Relaxed structures from a DFT study of interstitial H near the interface of HfO2 on Si(001)

They can include metastable forms and reference structures, such as a clean host or a free molecule. Learned potentials proposed many of the starting structures, and made any amorphous part.

A periodic cell (H5Hf39O90Si104, charge +1), relaxed in r2SCAN:
238
Lattice="10.8885 0 0 0 10.8885 0 -0.3885 -0.5417 31.6355" pbc="T T T"
O 1.337 9.345 0.159
O 1.203 4.142 0.271
Si 7.646 8.373 0.379
Si 0.168 10.476 0.402
Si 5.365 10.701 0.424
Si 2.417 3.068 0.535
Si -0.008 5.183 0.65
Si 7.455 3.173 0.727
Si 5.836 4.966 0.72
Si 2.399 8.213 0.68
Si 1.246 1.309 1.672
Si 9.333 9.471 1.688
Si 6.544 1.331 1.832
Si 9.312 4.018 1.917
Si 3.983 4.1 1.924
Si 6.705 6.787 1.891
Si 3.935 9.492 1.874
Si 1.15 6.741 1.965
Si 8.021 -0.024 3.101
Si 10.736 2.597 3.137
Si 2.56 0.01 3.168
Si 5.291 8.118 3.221
Si 10.636 8.146 3.194
Si 5.227 2.651 3.274
Si 2.596 5.438 3.266
Si 8.061 5.464 3.287
Si 9.363 1.298 4.531
Si 1.199 4.011 4.521
Si 1.165 9.518 4.511
Si 6.674 9.511 4.518
Si 3.883 1.31 4.618
Si 6.637 4.057 4.564
Si 3.922 6.801 4.616
Si 9.391 6.798 4.646
Si 5.3 -0.047 5.909
Si 10.707 -0.041 5.913
Si 2.533 2.69 5.942
Si 8.014 2.683 5.896
Si 5.279 5.41 5.942
Si 10.767 5.393 5.919
Si 2.528 8.166 5.911
Si 7.995 8.164 5.934
Si 1.169 1.329 7.278
Si 6.649 1.325 7.277
Si 3.909 4.05 7.301
Si 9.376 4.047 7.258
Si 1.213 6.768 7.294
Si 6.641 6.792 7.278
Si 3.917 9.501 7.264
Si 9.359 9.499 7.303
Si 2.558 -0.02 8.609
Si 5.284 2.683 8.644
Si 10.718 2.697 8.638
Si 8.021 5.425 8.601
Si 5.261 8.132 8.629
Si 10.722 8.126 8.645
Si 7.999 -0.029 8.662
Si 2.565 5.413 8.674
Si 3.892 1.328 10
Si 9.369 1.348 10.004
Si 1.187 4.041 10.025
Si 6.665 4.078 9.961
Si 3.94 6.774 10.022
Si 9.366 6.753 10.005
Si 1.218 9.503 9.972
Si 6.605 9.489 10.003
Si -0.123 -0.012 11.327
Si 8.021 2.747 11.331
Si 7.961 8.094 11.335
Si 2.567 8.151 11.345
Si 5.235 -0.033 11.362
Si 2.548 2.68 11.395
Si 5.309 5.395 11.361
Si 10.726 5.406 11.392
Si 6.584 1.428 12.613
Si 9.355 9.498 12.577
Si 3.947 4.043 12.727
Si 1.233 6.788 12.706
Si 1.201 1.313 12.788
Si 9.374 4.05 12.778
Si 6.656 6.711 12.77
Si 3.883 9.487 12.763
Si 7.995 0.055 13.8
Si 10.673 8.141 13.952
Si 5.272 2.688 14.127
Si 2.614 5.426 14.087
Si 5.285 8.121 14.08
Si 2.567 -0.032 14.189
Si -0.125 2.716 14.157
Si 8.004 5.354 14.192
Si 6.704 9.611 15.159
Si 9.234 1.33 15.304
Si 9.445 6.765 15.411
Si 1.078 9.46 15.405
Si 1.322 4.071 15.505
Si 4.133 6.603 15.508
Si 3.971 1.302 15.565
Si 6.621 3.993 15.594
H 3.261 7.559 16.52
Si 8.1 8.34 16.453
Si 10.298 -0.27 16.569
Si 0.269 5.775 16.718
Si 5.549 -0.016 16.757
Si 7.69 2.28 16.808
Si 1.67 7.703 16.817
Si 2.913 2.947 16.893
Si 5.203 5.141 17.127
O 9.18 9.475 17.203
O 6.639 1.099 17.335
O 6.948 7.649 17.325
O 4.034 4.013 17.542
O 4.981 9.885 17.946
O 10.58 0.424 18.028
H 8.381 2.836 17.995
O -0.058 5.332 18.223
H 1.864 8.09 18.232
O 2.332 2.313 18.272
O 5.747 5.732 18.539
Hf 5.973 7.999 19.062
Hf 9.23 10.227 19.328
O 7.725 8.969 19.399
Hf 0.998 1.396 19.482
O 3.894 7.878 19.547
O 1.673 10.29 19.536
Hf 3.677 10.001 19.717
O 10.565 2.822 19.8
O 8.576 6.132 19.847
O 8.088 0.896 19.889
O 4.341 1.056 19.926
O 5.986 3.007 20.038
Hf 10.102 4.837 20.012
Hf 3.954 3.161 20.253
O 10.122 8.73 20.303
O 2.49 4.55 20.491
Hf 6.838 4.941 20.475
O 5.499 9.706 20.606
O 8.508 3.763 20.703
O 10.491 0.364 20.792
Hf 6.253 0.881 20.785
O 6.523 7.116 20.755
O 2.098 1.965 21.076
O 4.823 5.051 21.069
Hf 3.338 6.61 21.145
Hf 8.393 7.844 21.184
Hf 9.214 1.987 21.414
Hf 0.862 9.573 21.49
O 0.363 5.276 21.556
O 1.529 7.64 21.577
O 2.953 10.062 21.636
O 7.639 9.891 21.876
O 7.306 1.924 22.2
O 4.061 2.869 22.265
Hf 1.67 3.81 22.307
O 4.424 7.673 22.32
O 9.15 6.342 22.414
O 6.909 4.934 22.515
O 5.241 0.443 22.642
O -0.214 2.825 22.568
Hf 3.197 0.85 22.769
Hf 5.71 9.108 22.767
O 3.043 5.439 22.94
O 10.196 8.736 22.851
Hf 0.172 6.766 23.012
Hf 5.024 4.533 23.249
O 7.433 7.964 23.246
O 1.088 -0.238 23.263
O 9.242 0.768 23.393
O 2.048 2.259 23.694
Hf 8.632 9.758 23.725
Hf 7.854 6.009 24.032
Hf 0.219 1.482 24.107
Hf 6.788 1.488 24.119
O 0.876 5.042 24.07
O 1.646 7.735 24.347
O 5.984 3.248 24.428
O 6.697 10.354 24.425
O 3.309 -0.257 24.507
O 5.744 6.001 24.521
O 9.945 6.659 24.843
O 4.984 8.595 24.757
Hf 2.628 6.002 24.966
O 3.677 4.251 25.099
O 8.561 4.421 25.222
Hf 1.665 9.574 25.289
O 5.14 1.327 25.602
O 0.268 2.865 25.553
O 8.885 9.621 25.71
O 0.737 0.401 25.805
O 8.014 1.518 25.766
Hf 10.532 4.807 25.782
O 7.668 7.052 25.846
Hf 4.787 10.271 25.916
Hf 5.692 7.261 26.109
Hf 4.405 3 26.412
O 3.676 6.844 26.495
O 1.425 5.673 26.559
Hf 9.424 7.775 26.585
O 0.365 8.707 26.744
O 3.062 9.491 26.802
Hf 7.818 3.293 26.863
O 5.96 4.195 26.903
O 6.243 9.2 27.054
Hf 8.029 -0.133 27.322
O 2.53 2.699 27.347
Hf 0.5 1.831 27.376
O 9.795 3.388 27.368
O 9.906 5.996 27.519
O 9.835 0.503 27.874
O 4.508 0.322 27.952
O 7.108 1.699 28.018
Hf 2.36 6.682 28.136
O 6.14 6.736 28.117
O 8.912 8.905 28.222
O 1.449 0.227 28.561
O 3.699 5.294 28.681
Hf -0.055 9.727 28.704
O 4.754 2.954 28.768
O 7.844 4.323 28.752
Hf 3.137 9.938 28.835
Hf 5.877 4.894 28.889
Hf 10.115 4.633 29.031
O 1.653 8.473 29.017
O 0.555 2.983 29.101
O 6.949 -0.443 29.198
Hf 2.531 3.627 29.16
O 1.223 5.378 29.191
O 4.384 8.429 29.237
Hf 6.371 8.48 29.187
Hf 5.652 1.168 29.286
O 7.497 7.349 30.489
O 10.216 10.247 30.524
O 4.428 -0.046 30.644
O 2.799 2.428 30.742
O 5.366 4.864 30.802
H 7.275 2.294 30.881
O 9.783 5.125 30.921
H 2.664 6.993 31.162
O 6.093 9.01 31.575

A periodic cell (H5Hf39O90Si104, charge +1), relaxed in r2SCAN:
238
Lattice="10.8885 0 0 0 10.8885 0 -0.3885 -0.5417 31.6355" pbc="T T T"
O 1.335 9.356 0.149
O 1.204 4.152 0.25
Si 7.635 8.379 0.363
Si 0.165 10.485 0.396
Si 5.35 10.703 0.42
Si 2.419 3.078 0.52
Si -0.007 5.19 0.64
Si 7.449 3.179 0.717
Si 5.833 4.974 0.71
Si 2.393 8.221 0.678
Si 1.247 1.319 1.665
Si 9.326 9.476 1.677
Si 6.538 1.335 1.822
Si 9.312 4.024 1.907
Si 3.981 4.106 1.915
Si 6.702 6.793 1.883
Si 3.929 9.496 1.877
Si 1.147 6.746 1.962
Si 8.017 -0.02 3.095
Si 10.736 2.605 3.132
Si 2.557 0.018 3.168
Si 5.291 8.123 3.22
Si 10.631 8.152 3.19
Si 5.225 2.656 3.269
Si 2.595 5.443 3.264
Si 8.061 5.469 3.282
Si 9.363 1.302 4.527
Si 1.2 4.016 4.523
Si 1.163 9.523 4.511
Si 6.675 9.516 4.519
Si 3.884 1.315 4.621
Si 6.638 4.061 4.562
Si 3.922 6.803 4.616
Si 9.392 6.801 4.648
Si 5.302 -0.042 5.914
Si 10.707 -0.036 5.915
Si 2.535 2.696 5.947
Si 8.016 2.687 5.897
Si 5.281 5.414 5.944
Si 10.769 5.398 5.926
Si 2.529 8.169 5.912
Si 7.997 8.168 5.939
Si 1.172 1.33 7.283
Si 6.654 1.33 7.284
Si 9.379 4.046 7.265
Si 3.913 4.055 7.308
Si 1.217 6.775 7.303
Si 6.643 6.794 7.285
Si 3.921 9.5 7.27
Si 9.362 9.504 7.31
Si 2.561 -0.022 8.614
Si 10.722 2.697 8.649
Si 8.026 5.428 8.608
Si 5.266 8.134 8.643
Si 8.003 -0.026 8.674
Si 5.289 2.688 8.653
Si 2.573 5.421 8.686
Si 10.724 8.132 8.658
Si 3.898 1.324 10.001
Si 9.376 1.345 10.024
Si 1.191 4.047 10.032
Si 6.672 4.083 9.973
Si 3.951 6.777 10.046
Si 9.368 6.756 10.017
Si 1.226 9.504 9.988
Si 6.615 9.489 10.02
Si 8.03 2.754 11.347
Si -0.116 -0.017 11.354
Si 5.238 -0.033 11.373
Si 2.557 2.68 11.39
Si 5.33 5.399 11.388
Si 10.733 5.414 11.403
Si 7.964 8.087 11.361
Si 2.573 8.154 11.368
Si 6.592 1.429 12.621
Si 9.371 9.476 12.61
Si 3.951 4.033 12.725
Si 1.249 6.774 12.73
Si 1.211 1.331 12.796
Si 9.379 4.067 12.797
Si 6.658 6.729 12.82
Si 3.897 9.489 12.784
Si 8.002 0.05 13.801
Si 10.703 8.124 14.005
Si 5.285 2.697 14.133
Si 2.664 5.426 14.092
Si 5.245 8.093 14.132
Si 2.561 -0.025 14.19
Si -0.117 2.734 14.17
Si 8.027 5.365 14.24
Si 6.705 9.597 15.146
Si 9.246 1.33 15.295
Si 1.132 9.442 15.438
Si 1.339 4.092 15.518
Si 9.49 6.743 15.509
Si 3.985 1.3 15.565
Si 6.604 4.019 15.616
Si 3.957 6.731 15.626
Si 8.12 8.355 16.451
Si 10.33 -0.267 16.558
Si 5.576 -0.014 16.749
Si 0.458 5.898 16.741
Si 2.052 7.671 16.659
Si 7.695 2.294 16.794
Si 2.934 2.957 16.884
Si 5.154 5.211 17.101
O 9.182 9.507 17.204
O 6.66 1.101 17.344
O 6.957 7.669 17.316
O 4.038 4.024 17.579
O 10.564 0.47 18.017
H 8.399 2.842 17.981
O 5.009 9.898 17.96
H 2.211 8.068 18.075
O 2.328 2.366 18.285
O 0.356 5.439 18.427
O 5.718 5.779 18.532
H 1.232 5.167 18.798
Hf 5.966 8.025 19.021
Hf 9.203 10.276 19.296
O 7.708 9.007 19.383
Hf 0.95 1.456 19.453
O 1.666 10.357 19.522
O 3.906 7.928 19.574
O 8.555 6.129 19.697
Hf 3.668 10.044 19.688
O 10.528 2.919 19.773
O 8.065 0.945 19.895
O 4.313 1.106 19.901
O 5.957 3.05 20.025
Hf 3.914 3.212 20.157
Hf 9.999 4.886 20.183
O 10.112 8.782 20.264
O 2.453 4.625 20.357
Hf 6.788 4.986 20.43
O 5.486 9.774 20.618
O 6.539 7.145 20.729
O 10.469 0.414 20.768
Hf 6.218 0.945 20.764
O 8.456 3.802 20.796
O 2.057 2.015 21.048
O 4.788 5.099 21.029
Hf 3.334 6.671 21.132
Hf 8.385 7.912 21.156
Hf 9.188 1.993 21.432
Hf 0.853 9.618 21.452
O 0.419 5.308 21.582
O 1.518 7.688 21.552
O 2.942 10.096 21.614
O 7.665 9.891 21.849
O 7.285 1.939 22.207
O 3.979 2.95 22.201
Hf 1.699 3.823 22.287
O 9.16 6.323 22.282
O 4.436 7.701 22.324
O -0.214 2.863 22.544
O 6.866 4.979 22.488
O 5.214 0.505 22.632
Hf 3.178 0.881 22.742
Hf 5.715 9.148 22.744
O 10.18 8.75 22.814
O 3.019 5.477 22.909
Hf 0.178 6.807 22.999
O 1.072 -0.201 23.233
Hf 4.991 4.578 23.215
O 7.45 7.974 23.218
O 9.246 0.797 23.366
O 2.043 2.29 23.688
Hf 8.636 9.786 23.711
Hf 7.839 6.031 23.991
Hf 0.213 1.521 24.092
Hf 6.758 1.51 24.123
O 0.869 5.073 24.071
O 1.631 7.771 24.323
O 5.887 3.248 24.389
O 6.704 10.373 24.363
O 3.295 -0.218 24.491
O 5.744 6.018 24.507
O 4.985 8.63 24.744
O 9.91 6.686 24.787
Hf 2.609 6.035 24.958
O 3.651 4.295 25.08
O 8.542 4.442 25.2
Hf 1.648 9.608 25.274
O 0.257 2.899 25.539
O 5.154 1.33 25.631
O 8.866 9.653 25.694
O 0.719 0.433 25.783
O 7.996 1.546 25.753
Hf 10.517 4.839 25.761
O 7.661 7.076 25.813
Hf 4.75 10.284 25.923
Hf 5.69 7.286 26.091
Hf 4.405 3.035 26.376
O 3.671 6.88 26.477
O 1.41 5.722 26.55
Hf 9.408 7.803 26.566
O 0.345 8.737 26.712
O 3.031 9.525 26.794
Hf 7.821 3.315 26.871
O 5.963 4.213 26.879
O 6.23 9.225 27.039
Hf 8.014 -0.112 27.319
O 2.529 2.723 27.324
Hf 0.495 1.859 27.364
O 9.797 3.422 27.357
O 9.891 6.026 27.494
O 9.823 0.532 27.859
O 4.493 0.327 27.962
O 7.106 1.717 28.02
Hf 2.375 6.72 28.131
O 6.138 6.756 28.096
O 8.902 8.929 28.201
O 1.436 0.254 28.545
O 4.753 2.971 28.742
O 7.839 4.346 28.741
O 3.704 5.312 28.657
Hf -0.069 9.754 28.692
Hf 5.872 4.912 28.878
Hf 3.118 9.966 28.851
Hf 10.13 4.668 29.019
O 1.628 8.5 29.001
O 0.558 3.012 29.083
Hf 2.537 3.647 29.142
O 6.932 -0.431 29.188
O 1.229 5.407 29.173
O 4.34 8.416 29.193
Hf 6.337 8.494 29.181
Hf 5.643 1.187 29.284
O 7.476 7.36 30.466
O 10.215 10.259 30.514
O 4.405 -0.055 30.63
O 2.801 2.442 30.721
O 5.362 4.872 30.787
H 7.262 2.3 30.868
O 9.79 5.141 30.908
H 2.658 7.006 31.155
O 6.07 9.009 31.549

A periodic cell (H5Hf39O90Si104, net moment 1 μB), relaxed in r2SCAN:
238
Lattice="10.8885 0 0 0 10.8885 0 -0.3885 -0.5417 31.6355" pbc="T T T"
O 1.303 9.349 0.149
O 1.171 4.142 0.265
Si 7.622 8.375 0.384
Si 0.14 10.486 0.394
Si 5.337 10.697 0.418
Si 2.39 3.074 0.534
Si 10.854 5.19 0.644
Si 7.423 3.18 0.723
Si 5.808 4.974 0.719
Si 2.367 8.219 0.675
Si 1.215 1.318 1.667
Si 9.303 9.483 1.682
Si 6.508 1.336 1.821
Si 9.281 4.029 1.908
Si 3.95 4.113 1.919
Si 6.671 6.795 1.891
Si 3.9 9.502 1.867
Si 1.116 6.751 1.957
Si 7.986 -0.014 3.091
Si 10.702 2.608 3.127
Si 2.526 0.02 3.162
Si 5.256 8.131 3.213
Si 10.602 8.156 3.186
Si 5.193 2.66 3.263
Si 2.559 5.449 3.258
Si 8.029 5.472 3.282
Si 9.324 1.312 4.518
Si 1.161 4.024 4.512
Si 1.127 9.53 4.501
Si 6.636 9.526 4.509
Si 3.847 1.324 4.61
Si 6.599 4.068 4.553
Si 3.878 6.818 4.6
Si 9.354 6.812 4.639
Si 5.262 -0.032 5.901
Si 10.666 -0.027 5.897
Si 2.495 2.705 5.931
Si 7.976 2.696 5.884
Si 5.233 5.428 5.917
Si 10.729 5.408 5.911
Si 2.487 8.179 5.9
Si 7.955 8.178 5.924
Si 9.334 4.061 7.244
Si 1.125 1.343 7.261
Si 6.61 1.344 7.267
Si 3.867 4.077 7.281
Si 1.17 6.789 7.286
Si 6.589 6.807 7.255
Si 3.875 9.513 7.25
Si 9.317 9.52 7.29
Si 2.512 -0.009 8.588
Si 5.244 2.716 8.62
Si 10.676 2.711 8.623
Si 7.964 5.44 8.572
Si 5.219 8.148 8.617
Si 10.674 8.147 8.634
Si 7.959 -0.009 8.654
Si 2.522 5.434 8.662
Si 3.843 1.361 9.951
Si 9.329 1.366 9.999
Si 1.135 4.064 10.004
Si 6.629 4.096 9.953
Si 3.898 6.793 10.013
Si 9.289 6.777 9.968
Si 1.172 9.523 9.962
Si 6.56 9.512 9.989
Si 5.186 0.019 11.313
Si 10.723 0.01 11.327
Si 7.987 2.768 11.333
Si 5.273 5.413 11.348
Si 10.64 5.429 11.338
Si 7.905 8.111 11.326
Si 2.519 8.171 11.331
Si 2.502 2.692 11.356
Si 6.548 1.44 12.602
Si 1.153 6.782 12.64
Si 9.314 9.506 12.568
Si 3.91 4.03 12.681
Si 3.838 9.556 12.707
Si 1.16 1.356 12.778
Si 9.332 4.084 12.783
Si 6.596 6.746 12.773
Si 7.954 0.059 13.795
Si 10.645 8.153 13.935
Si 2.536 5.406 13.955
Si 5.202 8.186 14.016
Si 5.236 2.699 14.11
Si 2.507 -0.003 14.168
Si -0.14 2.765 14.171
Si 7.964 5.396 14.197
Si 6.658 9.604 15.149
Si 3.607 7 15.239
Si 9.21 1.347 15.281
Si 9.44 6.777 15.416
Si 1.044 9.474 15.391
Si 1.335 4.129 15.519
Si 3.947 1.307 15.55
Si 6.598 3.988 15.574
Si 8.069 8.34 16.445
Si 10.272 -0.258 16.539
H 4.603 6.192 16.604
Si 1.9 7.704 16.618
Si 5.534 -0.011 16.748
Si 0.329 5.891 16.715
Si 7.671 2.283 16.772
Si 2.943 2.966 16.903
O 9.132 9.505 17.191
O 6.618 1.112 17.326
Si 5.329 5.022 17.289
O 6.946 7.64 17.356
O 4.104 3.935 17.677
O 10.591 0.412 18.014
H 8.363 2.846 17.959
H 2.328 8.085 17.984
O 4.994 9.898 17.962
O 0.009 5.418 18.228
O 2.323 2.294 18.251
O 5.941 5.598 18.673
Hf 6.024 7.98 19.111
Hf 9.258 10.213 19.31
O 7.761 8.95 19.434
Hf 1.019 1.368 19.459
O 1.698 10.266 19.536
O 3.954 7.837 19.583
Hf 3.701 9.972 19.697
O 10.602 2.809 19.787
O 8.11 0.872 19.894
O 4.349 1.035 19.944
O 8.637 6.133 19.895
Hf 10.161 4.829 19.973
O 6.014 2.967 20.093
Hf 3.981 3.142 20.24
O 10.162 8.722 20.289
O 2.521 4.537 20.498
Hf 6.894 4.923 20.519
O 5.52 9.688 20.611
O 8.556 3.748 20.689
O 10.514 0.35 20.787
Hf 6.275 0.875 20.789
O 6.575 7.111 20.817
O 2.116 1.951 21.068
O 4.856 5.033 21.101
Hf 3.362 6.585 21.158
Hf 8.456 7.833 21.206
Hf 9.244 1.975 21.402
Hf 0.887 9.551 21.478
O 0.381 5.253 21.554
O 1.549 7.618 21.59
O 2.972 10.044 21.632
O 7.653 9.873 21.9
O 7.342 1.909 22.21
O 4.07 2.854 22.271
Hf 1.694 3.782 22.3
O 4.442 7.651 22.343
O 9.167 6.312 22.452
O 5.267 0.433 22.648
O -0.188 2.801 22.568
O 6.936 4.892 22.565
Hf 3.225 0.834 22.751
O 10.191 8.701 22.829
Hf 5.741 9.079 22.762
O 3.055 5.417 22.952
Hf 0.19 6.737 23.016
O 1.091 -0.279 23.273
Hf 5.036 4.509 23.258
O 7.46 7.949 23.284
O 9.265 0.749 23.403
O 2.069 2.229 23.693
Hf 8.65 9.742 23.734
Hf 0.24 1.458 24.104
Hf 6.804 1.47 24.118
O 0.889 5.02 24.078
Hf 7.867 5.995 24.051
O 1.656 7.713 24.354
O 6.712 10.34 24.44
O 3.325 -0.278 24.498
O 5.987 3.221 24.453
O 5.748 5.981 24.537
O 5.005 8.577 24.761
O 9.967 6.644 24.862
Hf 2.641 5.983 24.971
O 3.683 4.23 25.108
O 8.577 4.404 25.237
Hf 1.679 9.56 25.279
O 5.152 1.303 25.606
O 0.278 2.846 25.552
O 8.893 9.6 25.721
O 0.756 0.386 25.809
O 8.026 1.5 25.774
Hf 10.548 4.79 25.787
O 7.68 7.023 25.876
Hf 4.799 10.251 25.91
Hf 5.703 7.243 26.114
Hf 4.423 2.979 26.408
O 3.686 6.833 26.5
O 1.441 5.653 26.569
Hf 9.44 7.757 26.593
O 0.377 8.697 26.745
O 3.071 9.479 26.799
Hf 7.83 3.273 26.866
O 5.971 4.175 26.912
O 6.252 9.184 27.065
Hf 8.036 -0.154 27.325
O 2.545 2.679 27.346
Hf 0.511 1.816 27.373
O 9.807 3.37 27.373
O 9.925 5.979 27.53
O 9.845 0.489 27.869
O 4.519 0.307 27.951
O 7.116 1.68 28.024
Hf 2.375 6.673 28.142
O 6.144 6.718 28.125
O 8.927 8.891 28.23
O 1.457 0.216 28.566
O 3.711 5.278 28.674
Hf -0.049 9.716 28.707
O 4.762 2.937 28.782
O 7.854 4.305 28.757
Hf 3.14 9.929 28.828
Hf 5.889 4.877 28.893
Hf 10.132 4.618 29.033
O 1.654 8.463 29.021
O 0.569 2.97 29.098
O 6.954 -0.462 29.208
Hf 2.545 3.614 29.155
O 1.239 5.364 29.2
O 4.37 8.401 29.229
Hf 6.357 8.466 29.189
Hf 5.66 1.151 29.287
O 7.483 7.346 30.497
O 10.199 10.262 30.515
O 4.407 -0.062 30.628
O 2.787 2.428 30.75
O 5.355 4.871 30.801
H 7.243 2.306 30.876
O 9.769 5.135 30.91
H 2.637 6.997 31.161
O 6.064 9.003 31.573

A periodic cell (H5Hf39O90Si104, charge -1), relaxed in r2SCAN:
238
Lattice="10.8885 0 0 0 10.8885 0 -0.3885 -0.5417 31.6355" pbc="T T T"
O 1.368 9.379 0.152
O 1.208 4.172 0.279
Si 7.664 8.407 0.394
Si 0.177 10.488 0.39
Si 5.412 10.754 0.458
Si 2.412 3.086 0.55
Si 10.876 5.207 0.643
Si 7.473 3.195 0.746
Si 5.85 4.984 0.721
Si 2.425 8.246 0.687
Si 1.242 1.33 1.677
Si 9.355 9.494 1.706
Si 6.574 1.366 1.88
Si 9.323 4.05 1.936
Si 3.994 4.121 1.927
Si 6.711 6.814 1.892
Si 3.958 9.532 1.879
Si 1.158 6.772 1.957
Si 8.049 0.003 3.131
Si 2.57 0.04 3.175
Si 10.745 2.625 3.152
Si 5.304 8.149 3.23
Si 10.657 8.173 3.211
Si 5.24 2.688 3.299
Si 2.605 5.468 3.268
Si 8.067 5.498 3.299
Si 1.211 4.04 4.533
Si 6.689 9.538 4.535
Si 1.182 9.552 4.528
Si 3.89 1.342 4.633
Si 9.382 1.331 4.559
Si 6.648 4.096 4.587
Si 3.931 6.834 4.625
Si 9.401 6.829 4.66
Si 5.311 -0.016 5.924
Si 10.727 -0.008 5.939
Si 8.027 2.72 5.917
Si 10.775 5.422 5.933
Si 2.546 8.203 5.93
Si 2.545 2.724 5.961
Si 5.288 5.45 5.963
Si 8.009 8.194 5.956
Si 1.185 1.363 7.306
Si 6.659 1.361 7.291
Si 3.918 4.088 7.321
Si 9.386 4.082 7.287
Si 1.221 6.804 7.301
Si 6.652 6.828 7.306
Si 3.935 9.537 7.295
Si 9.373 9.533 7.324
Si 2.575 0.018 8.643
Si 8.029 5.462 8.634
Si 8.008 0.007 8.677
Si 5.296 2.719 8.661
Si 10.733 2.733 8.667
Si 2.572 5.461 8.687
Si 5.28 8.17 8.668
Si 10.734 8.154 8.664
Si 3.909 1.377 10.031
Si 9.379 1.373 10.024
Si 1.198 4.097 10.044
Si 6.664 4.115 9.99
Si 9.375 6.796 10.039
Si 1.238 9.518 9.991
Si 6.629 9.535 10.04
Si 3.944 6.811 10.052
Si -0.109 0 11.333
Si 8.027 2.777 11.347
Si 5.239 0.001 11.394
Si 2.576 2.763 11.413
Si 5.301 5.429 11.395
Si 10.741 5.455 11.425
Si 7.984 8.142 11.384
Si 2.582 8.184 11.394
Si 6.588 1.467 12.639
Si 9.411 9.517 12.643
Si 1.232 1.352 12.735
Si 3.932 4.123 12.813
Si 9.372 4.09 12.786
Si 1.26 6.807 12.766
Si 6.621 6.783 12.787
Si 3.9 9.529 12.816
Si 8.005 0.08 13.81
Si -0.129 8.178 14.048
Si -0.108 2.706 14.097
Si 2.548 0.04 14.183
Si 5.276 2.727 14.163
Si 7.969 5.41 14.162
Si 2.641 5.526 14.224
Si 5.232 8.111 14.167
Si 6.717 9.617 15.151
Si 9.256 1.369 15.281
Si 9.442 6.756 15.382
Si 1.307 4.008 15.469
Si 1.2 9.506 15.493
Si 4.002 1.302 15.607
Si 6.581 4.106 15.598
Si 3.893 6.938 15.784
Si 8.135 8.349 16.431
Si 10.339 -0.239 16.538
Si 7.738 2.41 16.75
Si 0.127 5.593 16.669
H 1.18 6.615 16.717
Si 5.667 0.03 16.785
Si 2.925 2.967 16.899
Si 5.117 5.284 17.108
Si 2.698 8.64 17.069
O 9.206 9.501 17.183
O 6.717 1.214 17.276
O 7.009 7.662 17.341
O 4.009 4.075 17.547
H 8.448 2.941 17.94
H 1.772 7.844 17.933
O 10.569 0.476 18.01
O 5.34 10.002 18.113
O 10.619 5.132 18.158
O 2.369 2.353 18.318
O 5.748 5.767 18.55
Hf 6.005 8.019 19.049
Hf 9.256 10.212 19.29
O 7.761 8.951 19.437
Hf 0.983 1.392 19.453
O 3.922 7.849 19.575
Hf 3.646 9.959 19.563
O 1.619 10.311 19.555
O 10.539 2.793 19.848
O 8.071 0.853 19.867
O 4.296 1.029 19.932
O 8.54 6.137 19.858
O 5.945 3.005 19.987
Hf 10.041 4.807 20
Hf 3.928 3.134 20.181
O 10.136 8.709 20.278
Hf 6.788 4.947 20.424
O 2.466 4.531 20.475
O 5.442 9.677 20.619
Hf 6.219 0.812 20.735
O 8.448 3.741 20.666
O 10.462 0.347 20.789
O 6.509 7.146 20.79
O 4.792 5.042 21.048
O 2.066 1.951 21.071
Hf 3.308 6.585 21.107
Hf 8.4 7.832 21.175
Hf 9.177 1.963 21.381
Hf 0.857 9.552 21.448
O 0.34 5.251 21.535
O 1.501 7.611 21.577
O 2.925 10.042 21.574
O 7.579 9.88 21.89
O 7.26 1.894 22.147
O 4.051 2.841 22.225
Hf 1.641 3.775 22.265
O 4.373 7.618 22.335
O 9.122 6.293 22.412
O 6.871 4.927 22.485
O 5.226 0.419 22.631
O -0.256 2.8 22.57
Hf 3.193 0.824 22.687
Hf 5.67 9.049 22.707
O 10.124 8.69 22.818
O 3.015 5.389 22.924
Hf 0.141 6.734 22.986
Hf 4.999 4.493 23.206
O 1.036 -0.311 23.268
O 7.407 7.94 23.26
O 9.191 0.749 23.386
O 2.026 2.207 23.659
Hf 8.588 9.731 23.706
Hf 7.806 5.984 24.002
Hf 0.199 1.446 24.071
Hf 6.75 1.463 24.056
O 0.844 5.011 24.052
O 1.615 7.693 24.339
O 6.01 3.238 24.396
O 3.286 -0.3 24.457
O 5.693 5.965 24.51
O 6.64 10.334 24.451
O 4.951 8.549 24.741
O 9.915 6.632 24.833
Hf 2.604 5.955 24.927
O 3.643 4.195 25.086
O 8.53 4.396 25.191
Hf 1.643 9.554 25.227
O 5.08 1.326 25.547
O 0.232 2.828 25.53
O 7.967 1.489 25.743
Hf 10.492 4.772 25.749
O 8.85 9.588 25.694
O 0.719 0.373 25.792
Hf 4.791 10.251 25.843
O 7.626 7.001 25.852
Hf 5.649 7.226 26.092
Hf 4.346 2.958 26.412
O 1.389 5.611 26.527
O 3.634 6.791 26.487
Hf 9.389 7.743 26.556
O 0.333 8.678 26.724
Hf 7.76 3.27 26.807
O 3.055 9.448 26.754
O 5.9 4.171 26.887
O 6.217 9.181 27.039
Hf 7.987 -0.144 27.28
Hf 0.453 1.801 27.348
O 2.475 2.67 27.346
O 9.738 3.348 27.34
O 9.878 5.963 27.5
O 4.476 0.322 27.911
O 9.801 0.463 27.852
O 7.079 1.695 27.993
Hf 2.276 6.621 28.091
O 6.077 6.725 28.125
O 8.876 8.866 28.208
O 1.416 0.192 28.54
O 7.8 4.317 28.722
O 3.634 5.274 28.695
Hf -0.091 9.692 28.673
Hf 3.106 9.896 28.734
O 4.704 2.94 28.765
Hf 5.825 4.873 28.868
Hf 10.039 4.592 29.006
O 1.638 8.425 28.974
O 0.491 2.944 29.089
O 6.94 -0.442 29.165
Hf 2.466 3.599 29.158
O 1.157 5.334 29.173
Hf 6.391 8.48 29.168
Hf 5.615 1.152 29.257
O 4.422 8.521 29.308
O 7.51 7.381 30.504
O 10.207 10.218 30.509
O 4.508 0.055 30.705
O 2.762 2.425 30.745
O 5.377 4.861 30.797
H 7.298 2.303 30.909
O 9.76 5.103 30.908
H 2.687 7.018 31.17
O 6.137 9.061 31.618
